Relaxed structures: amorphous Hf48Zr29Si16Al7 oxide

A learned potential made each cell by melting and quenching, and DFT then relaxed it at 0 K.

A cell of the glass, with its volume free (Al2Hf16O65Si5Zr10), relaxed in r2SCAN+rVV10:
98
Lattice="10.7657 0 0 0 10.7657 0 0 0 10.7657" pbc="T T T"
O 4.272 1.147 0.021
Zr 0.635 6.816 0.029
O 4.197 9.339 0.048
O 8.581 2.229 0.321
Zr 3.426 3.965 0.405
Hf 9.002 4.466 0.533
O 9.281 6.525 0.468
Si 3.318 10.67 0.509
O 6.982 4.914 0.631
O 0.247 4.364 0.704
Hf 0.087 10.475 0.745
O 6.406 0.239 0.871
O 4.276 5.954 0.977
O 8.838 10.104 0.997
Al 8.002 0.869 1.276
O 7.049 7.819 1.386
O 5.068 3.323 1.608
O 1.647 6.486 1.721
O 0.008 1.353 1.896
O 2.456 2.994 1.861
O 1.002 9.272 1.987
O 3.394 0.051 2.144
Hf 5.144 1.427 2.115
Hf 5.738 5.463 2.239
Zr 0.618 3.234 2.332
O 9.068 3.801 2.541
O 7.312 1.751 2.673
Si 7.125 8.198 2.959
O 3.539 8.197 3.237
Si 7.85 3.135 3.384
Hf 2.54 6.382 3.404
O 6.218 9.452 3.449
O 4.135 5.088 3.507
O 6.579 4.115 3.599
O 6.207 6.959 3.613
O 8.627 8.245 3.558
Hf 2.082 9.582 3.588
O 1.117 4.744 3.804
O 4.846 1.569 4.079
O 1.285 7.692 4.552
O 0.11 10.137 4.581
O 2.138 0.684 4.728
Hf 5.037 8.511 4.834
O 8.29 2.86 4.888
Zr 4.821 3.576 4.904
O 0.016 2.14 5.15
O 2.945 3.125 5.075
Zr 9.86 8.303 5.126
Si 0.67 0.617 5.448
O 3.879 6.864 5.509
O 3.218 9.372 5.55
Zr 1.349 4.068 5.71
Zr 3.974 0.679 5.869
O 9.385 6.616 5.939
Si 9.424 2.74 5.994
O 5.595 10.193 6.055
O 6.3 7.863 6.424
O 4.902 4.605 6.545
O 8.779 9.453 6.492
O 5.118 2.135 6.648
O 10.017 4.142 6.567
Hf 2.269 7.644 6.573
O 1.761 5.624 6.936
O 0.572 0.335 7.044
O 8.907 1.705 7.051
O 0.486 8.406 7.059
Zr 5.212 6.376 7.221
O 1.709 2.953 7.354
Hf 6.94 9.516 7.536
O 7.131 5.485 7.685
Hf 9.079 5.921 7.729
O 3.217 0.801 7.836
O 3.659 7.647 8.036
Hf 10.033 9.533 8.217
O 8.709 7.795 8.539
Hf 4.883 1.85 8.621
O 5.683 0.01 8.692
Hf 1.428 1.377 8.742
Hf 1.252 4.358 8.764
O 8.274 10.516 8.816
O 6.823 2.501 8.873
O 10.655 2.824 9.03
O 10.723 5.884 8.996
Zr 8.83 1.868 9.056
O 5.252 6.102 9.249
O 8.617 4.311 9.338
Hf 6.536 4.493 9.394
O 10.514 0.398 9.481
O 4.714 3.611 9.62
O 6.573 8.647 9.609
O 2.288 2.877 9.839
O 2.427 5.508 10.006
Zr 3.775 7.282 10.127
O 1.983 8.041 10.076
O 10.341 8.724 10.233
Al 5.759 10.061 10.289
O 1.919 0.115 10.527
Hf 8.343 8.27 10.635

A cell of the glass, with its volume free (Al2Hf16O67Si6Zr10), relaxed in r2SCAN+rVV10:
101
Lattice="10.8505 0 0 0 10.8505 0 0 0 10.8505" pbc="T T T"
Hf 3.246 4.881 0.094
O 0.506 0.101 0.549
O 5.425 9.618 0.52
Hf 3.713 10.794 0.514
Si 8.329 7.276 0.642
O 0.849 8.151 0.685
O 5.343 1.197 0.762
O 8.964 8.839 1.012
Hf 6.91 10.838 0.974
O 4.275 3.682 1.175
O 10.618 5.501 1.434
O 1.397 2.225 1.49
O 7.492 1.875 1.829
O 7.932 6.258 1.796
O 2.221 5.595 1.876
O 4.736 7.306 1.898
Hf 5.552 2.703 2.225
O 2.771 10.771 2.151
Zr 1.031 3.906 2.526
Hf 0.883 7.084 2.459
O 9.683 0.624 2.632
O 9.482 3.459 2.627
Hf 1.042 0.609 2.771
O 7.22 9.913 2.753
Si 8.783 2.006 2.852
Hf 9.384 9.369 3.03
O 0.533 9.41 3.111
Hf 9.152 5.454 3.199
O 9.821 7.412 3.16
O 4.497 1.612 3.38
Si 4.54 7.558 3.47
O 0.561 2.346 3.946
O 2.663 3.854 3.907
O 5.668 3.911 3.875
O 0.342 5.293 3.926
O 3.688 8.868 3.855
O 8.078 1.917 4.29
O 4.083 6.234 4.335
O 1.664 7.304 4.31
O 6.018 7.704 4.277
Al 6.757 9.307 4.353
O 7.902 5.605 4.641
O 1.453 0.255 4.843
O 8.483 9.409 4.824
Hf 4.098 2.78 4.935
Zr 2.031 9.184 5.03
Hf 2.216 5.472 5.092
Hf 5.984 5.458 5.145
O 5.65 10.067 5.505
O 5.743 1.859 5.929
Hf 0.718 1.998 5.906
Zr 8 2.238 6.217
O 1.38 3.931 6.226
O 4.261 4.428 6.194
O 9.841 0.875 6.277
O 2.907 1.81 6.298
O 9.645 3.468 6.281
O 0.086 8.962 6.294
Si 5.823 0.414 6.617
O 6.971 4.126 6.617
O 3.082 8.689 6.644
Zr 9.072 9.905 6.734
O 1.5 6.273 6.924
O 5.514 6.503 6.885
Zr 5.034 8.463 6.947
O 7.277 8.625 6.973
O 7.406 0.383 7.056
O 9.3 6.59 7.397
Hf 8.771 4.647 7.674
Hf 0.19 7.57 7.716
O 4.73 0.088 7.752
Zr 3.572 1.875 8.241
Zr 1.371 4.5 8.179
Zr 5.342 4.716 8.225
O 1.322 2.393 8.304
O 8.345 2.525 8.451
O 5.29 2.762 8.553
Zr 7.621 7.503 8.593
O 9.301 8.902 8.581
O 7.262 5.509 8.745
O 3.263 4.25 8.845
O 5.472 8.217 8.832
O 10.292 4.565 8.965
O 10.3 0.616 9.087
O 0.992 8.923 9.134
O 0.951 6.533 9.465
Si 9.01 1.579 9.579
O 2.854 1.204 10.029
O 5.035 5.633 10.096
Si 1.859 7.971 10.243
O 8.19 0.31 10.298
O 9.318 6.725 10.33
Zr 10.297 9.718 10.331
Hf 0.842 1.939 10.353
O 3.142 9.096 10.416
O 1.305 4.097 10.541
Al 10.677 5.473 10.489
O 3.017 6.848 10.542
O 7.042 7.724 10.631
O 9.764 2.478 10.697
Hf 4.892 7.706 10.754

A cell of the glass, with its volume free (Al2Hf17O67Si5Zr10), relaxed in r2SCAN+rVV10:
101
Lattice="10.8791 0 0 0 10.8791 0 0 0 10.8791" pbc="T T T"
O 4.507 7.107 0.027
O 10.024 8.831 0.072
O 4.85 9.787 0.133
O 7.835 0.123 0.217
O 4.882 1.483 0.23
O 7.459 8.107 0.176
Si 3.881 0.239 0.322
O 8.539 3.156 0.445
Hf 2.125 4.479 0.574
Hf 0.936 7.878 0.552
Hf 6.857 1.842 0.694
Hf 9.803 10.756 0.79
O 0.71 1.35 0.959
Hf 6.632 9.579 1.327
Hf 10.281 3.101 1.524
O 3.056 0.163 1.696
Zr 8.746 7.284 1.736
O 0.658 9.859 1.687
O 7.466 5.582 1.776
Si 1.481 0.329 2.015
O 3.56 5.026 1.981
O 2.38 7.796 2.038
O 6.044 0.403 2.143
O 1.04 4.001 2.144
Zr 4.22 6.955 2.189
O 10.681 7.143 2.201
O 8.596 9.445 2.211
O 9.598 1.349 2.379
O 6.815 2.718 2.416
O 5.805 8.27 2.683
O 9.289 3.983 3.211
O 1.334 0.836 3.512
Zr 7.013 4.391 3.501
O 5.487 5.859 3.594
O 8.276 7.547 3.792
Zr 1.208 7.52 3.878
Zr 6.123 1.418 3.984
O 7.833 0.305 4.083
O 3.242 6.663 4.131
O 5.197 3.371 4.169
Zr 3.578 4.499 4.178
O 4.301 0.495 4.357
Zr 9.33 1.806 4.425
O 10.82 8.981 4.373
Zr 8.949 9.494 4.381
Al 2.662 1.101 4.577
O 0.559 5.835 4.611
Hf 6.415 7.373 4.653
O 7.674 2.781 4.844
O 2.569 2.827 4.902
Hf 9.821 4.908 5.075
O 7.674 5.49 5.132
O 4.774 8.619 5.309
O 10.631 3.133 5.488
O 9.755 0.279 5.679
O 1.932 8.058 5.824
O 7.482 8.909 5.842
O 2.475 0.115 6.011
O 5.983 0.998 6.134
O 3.223 5.039 6.113
Hf 4.527 10.358 6.241
O 5.686 6.47 6.341
Hf 3.653 7.005 6.308
Al 1.646 9.562 6.723
Zr 1.602 3.281 6.765
O 9.375 5.393 6.936
O 6.387 3.571 7.218
Hf 7.316 5.344 7.305
Si 6.576 1.949 7.384
Si 7.219 8.936 7.461
O 3.248 9.319 7.549
O 8.1 1.553 7.688
O 1.052 4.826 7.746
O 0.291 9.895 7.662
Hf 9.811 0.442 7.765
O 5.741 9.472 7.829
O 0.339 1.969 7.851
O 7.562 7.418 7.994
O 2.76 2.537 8.257
O 8.421 9.698 8.287
O 3.979 6.995 8.43
O 5.496 1.507 8.525
O 10.471 7.2 8.706
O 8.469 4.584 8.939
Zr 10.465 5.262 8.977
O 6.165 5.715 9.291
Hf 3.868 8.872 9.386
Hf 8.912 8.005 9.488
Hf 4.348 2.777 9.565
Si 4.632 6.08 9.629
Hf 1.247 1.738 9.689
O 10.352 0.567 9.84
O 2.933 0.246 9.879
O 3.745 4.765 9.876
O 2.159 8.637 10.119
O 0.309 3.53 10.414
O 6.096 3.445 10.523
Hf 7.548 4.84 10.674
O 1.149 6.033 10.672
O 9.17 6.225 10.755
O 2.728 2.665 10.851

A cell of the glass, with its volume free (Al4Hf16O66Si5Zr9), relaxed in r2SCAN+rVV10:
100
Lattice="10.7114 0 0 0 10.7114 0 0 0 10.7114" pbc="T T T"
O 3.659 8.207 0.143
O 8.661 5.236 0.316
O 5.307 1.445 0.394
Hf 2.322 6.779 0.376
O 0.537 5.433 0.497
Hf 7.262 8.854 0.609
O 8.038 10.603 0.602
Si 5.355 2.953 1.043
O 6.929 3.435 0.986
O 8.773 7.838 1.468
O 0.694 7.986 1.461
O 0.705 1.101 1.593
O 3.631 10.201 1.766
O 10.306 3.415 1.883
Zr 1.446 9.887 1.961
O 2.603 5.947 2.156
Hf 8.258 4.259 2.328
O 4.613 3.058 2.437
O 6.255 9.541 2.529
Si 0.344 2.184 2.703
Hf 1.07 4.94 2.679
O 7.003 5.62 2.82
O 9.992 5.841 2.793
Si 4.689 9.922 2.989
O 10.34 9.749 3.1
Hf 9.891 7.783 3.179
O 7.193 2.651 3.385
O 1.575 3.008 3.392
O 4.602 0.609 3.846
O 1.82 10.577 3.836
O 10.188 1.623 3.92
O 4.166 8.718 3.902
O 8.073 7.852 4.044
Al 7.288 9.427 4.022
Hf 5.184 2.71 4.305
O 8.773 4.291 4.39
O 8.383 10.655 4.601
O 1.198 5.24 4.734
Hf 7.37 5.888 4.743
O 0.62 7.855 4.692
O 3.729 4.251 4.782
Al 3.072 0.483 4.945
Zr 8.48 2.341 4.948
Zr 10.567 10.52 5.049
Si 1.521 6.703 5.398
O 6.222 9.573 5.388
O 3.1 6.896 5.46
O 3.694 2.011 5.618
Hf 1.986 3.249 5.605
O 6.147 4.18 5.615
O 5.81 6.723 5.614
O 6.679 1.653 5.754
Zr 4.607 8.417 5.906
O 1.469 1.034 5.954
O 8.73 6.383 6.143
O 3.39 10.02 6.208
O 9.459 0.994 6.389
Zr 4.408 5.294 6.375
O 0.133 3.41 6.465
O 8.819 9.046 6.752
Hf 7.476 10.568 6.764
O 8.407 3.314 6.91
O 0.975 6.495 6.959
Hf 9.742 4.973 7.175
O 2.699 4.133 7.258
Hf 6.454 2.896 7.429
O 0.899 9.121 7.462
O 4.245 7.035 7.626
Zr 2.237 0.032 7.792
Zr 7.969 7.592 7.797
O 6.277 8.744 7.772
O 6.095 0.981 8.096
O 5.086 4.2 8.088
Si 0.603 7.662 8.091
Hf 9.737 2.095 8.202
O 7.671 5.511 8.3
O 9.904 6.83 8.447
O 8.485 0.504 8.571
O 0.732 1.15 8.6
O 3.608 9.6 8.73
O 10.199 4.127 8.897
O 3.326 1.457 9.09
Zr 3.2 3.69 9.227
Hf 4.857 8.013 9.213
O 7.359 2.945 9.257
O 2.953 5.575 9.702
O 1.023 7.668 9.662
O 8.432 8.227 9.75
Hf 7.109 0.992 9.946
Zr 6.831 4.936 10.019
O 5.794 9.785 10.202
O 9.905 2.126 10.326
O 6.187 6.9 10.298
Al 0.859 1.37 10.423
Hf 3.897 10.684 10.437
O 1.592 3.049 10.486
Al 10.607 3.825 10.606
O 4.819 3.963 10.598
Hf 9.866 6.983 10.706
O 1.818 10.549 10.657

A cell of the glass, with its volume free (Al2Hf16O67Si6Zr10), relaxed in r2SCAN+rVV10:
101
Lattice="10.8668 0 0 0 10.8668 0 0 0 10.8668" pbc="T T T"
O 7.928 8.971 0.136
O 0.367 4.259 0.284
O 9.593 0.869 0.36
Hf 4.857 2.299 0.685
Zr 6.531 5.144 0.668
O 4.092 7.724 0.659
Hf 3.176 9.789 0.794
Zr 7.855 1.589 1.288
O 6.448 7.352 1.37
Zr 0.004 10.54 1.389
O 5.939 0.816 1.512
O 0.912 1.939 1.508
O 6.47 3.28 1.519
O 3.428 0.88 1.559
Hf 8.676 7.504 1.569
O 3.27 3.289 1.843
O 8.287 5.473 1.78
O 4.782 5.674 1.925
O 9.101 2.847 2.119
Hf 10.083 4.502 2.062
Si 2.36 1.945 2.215
O 10.541 6.53 2.214
Si 4.917 7.429 2.16
O 9.994 8.941 2.342
O 4.729 9.229 2.295
O 1.754 9.574 2.492
O 7.877 0.128 2.802
O 2.606 6.848 2.923
Zr 3.319 4.953 3.132
Hf 0.868 7.693 3.237
O 1.145 4.415 3.324
Hf 5.785 10.708 3.261
O 10.555 0.24 3.461
O 8.105 7.915 3.494
O 2.183 1.566 3.755
O 5.139 7.29 3.786
Hf 8.999 9.807 4.065
O 4.9 1.266 4.229
O 9.652 4.592 4.24
Hf 1.458 10.672 4.349
O 4.139 4.084 4.671
Si 0.357 4.771 4.723
O 0.231 8.927 4.811
O 6.75 9.778 4.76
Hf 6.684 7.707 4.896
O 0.632 6.379 4.981
O 3.042 9.691 5.29
O 7.002 2.579 5.382
O 6.748 5.792 5.615
O 8.826 0.308 5.686
Zr 4.845 2.532 5.725
Zr 8.234 4.533 5.83
O 8.784 8.55 5.809
O 0.659 3.788 5.941
O 1.727 0.672 6.243
Si 8.014 1.583 6.224
Zr 10.447 7.564 6.47
Si 3.111 10.57 6.641
O 4.51 0.56 6.79
O 9.497 5.757 6.752
O 6.354 8.117 6.849
O 8.922 2.769 6.879
O 3.13 2.804 7.026
Hf 1.247 2.412 7.219
Hf 7.929 9.663 7.329
O 7.267 0.88 7.518
O 4.429 5.211 7.604
O 7.414 4.766 7.842
Hf 5.938 6.404 7.83
O 0.74 8.308 7.784
O 5.586 2.714 7.904
O 2.863 10.101 8.143
O 8.703 7.721 8.261
O 9.498 9.992 8.504
O 0.702 1.041 8.629
Zr 5.323 0.588 8.766
Hf 7.675 2.922 8.823
Hf 3.931 3.712 8.76
O 6.54 9.741 8.823
O 0.061 5.566 8.852
Hf 8.928 5.824 9.01
O 4.628 7.543 8.99
O 1.66 3.459 9.095
Hf 0.977 9.854 9.061
O 9.616 2.761 9.3
O 6.782 6.543 9.723
O 3.969 1.819 9.769
Si 1.107 4.884 9.818
Al 9.221 8.666 9.788
O 2.526 5.644 9.988
Al 3.237 7.238 9.994
O 6.712 1.689 10.142
O 7.96 4.333 10.25
O 2.219 8.613 10.241
Zr 0.227 2.062 10.343
O 5.025 4.135 10.414
Zr 5.989 8.511 10.38
O 4.709 10.186 10.426
O 9.384 6.942 10.59
O 10.639 9.229 10.657
O 1.533 0.083 10.856

A cell of the glass, with its volume free (Al2Hf16O65Si5Zr10), relaxed in r2SCAN+rVV10:
98
Lattice="10.557 0 0 0 10.557 0 0 0 10.557" pbc="T T T"
O 1.093 7.247 0.055
Al 4.446 4.883 0.2
O 6.474 8.245 0.283
Zr 0.303 1.664 0.431
Hf 7.296 10.459 0.476
Hf 10.397 5.564 0.559
Hf 10.478 8.834 0.578
O 6.003 1.419 0.744
Hf 4.049 1.799 0.785
O 10.027 3.421 0.811
O 6.016 4.273 0.774
O 3.551 10.38 0.939
Hf 7.942 3.245 0.984
O 2.059 2.385 1.151
O 8.419 5.29 1.237
O 8.686 1.301 1.374
Zr 7.828 7.204 1.568
O 8.548 9.266 1.749
O 3.77 4.866 1.808
O 0.381 10.547 1.777
O 9.966 7.263 2.061
O 1.004 5.25 2.206
O 1.934 8.308 2.211
O 5.791 9.736 2.435
Zr 3.72 9.073 2.566
O 4.144 2.428 2.768
Zr 5.564 4.247 2.824
O 6.422 6.173 2.797
Hf 2.278 3.889 2.929
O 7.104 3.033 2.987
Hf 9.499 0.009 3.129
Zr 1.065 6.98 3.426
O 0.925 2.624 3.62
O 7.585 0.37 3.852
O 4.441 7.801 3.875
O 7.428 8.268 3.923
Si 6.548 9.709 3.859
O 3.391 10.248 4.072
O 2.372 5.599 4.224
O 10.091 9.035 4.324
O 8.93 3.998 4.509
O 9.654 1.349 4.707
O 5.236 4.919 4.741
O 10.001 6.485 4.696
Hf 5.931 6.766 4.722
Hf 3.79 1.56 4.796
O 3.08 3.397 4.935
Al 8.843 7.869 4.946
Zr 7.72 2.302 4.975
Si 0.503 2.116 5.087
O 2.002 8.041 5.143
O 5.696 1.821 5.287
O 5.752 9.584 5.275
Si 9.084 5.275 5.415
O 1.667 1.062 5.576
O 7.778 6.339 5.562
Hf 3.421 5.156 5.929
Hf 3.783 8.924 5.876
O 4.474 6.947 6.257
O 0.295 3.046 6.369
Zr 0.625 8.694 6.471
O 3.847 0.521 6.553
O 7.742 0.643 6.641
O 7.551 3.485 6.593
O 9.107 8.381 6.622
O 9.676 5.279 6.912
Zr 5.803 0.423 7.25
O 2.042 5.508 7.343
O 2.341 9.339 7.35
O -0.001 10.469 7.359
O 4.678 4.429 7.546
O 2.644 2.793 7.643
O 5.094 9.055 7.649
Hf 1.827 0.849 7.685
Hf 8.637 10.034 8.02
Zr 0.582 4.079 8.106
O 0.455 7.473 8.092
O 5.398 2.22 8.192
Hf 6.761 3.924 8.246
Si 4.049 3.131 8.304
Zr 8.923 6.748 8.307
O 7.572 8.314 8.398
O 6.91 5.931 8.589
O 0.61 2.085 9.011
Hf 5.71 7.696 9.033
O 6.872 0.082 9.053
Hf 2.229 6.726 9.1
O 3.371 0.723 9.24
O 9.682 5.025 9.243
O 7.782 2.981 9.598
O 4.296 6.175 9.629
O 3.541 8.453 9.704
O 1.593 4.95 9.801
O 3.968 3.371 9.929
Si 2.941 9.908 10.021
O 1.326 9.986 9.996
O 9.262 10.158 9.976
O 9.121 7.337 10.317
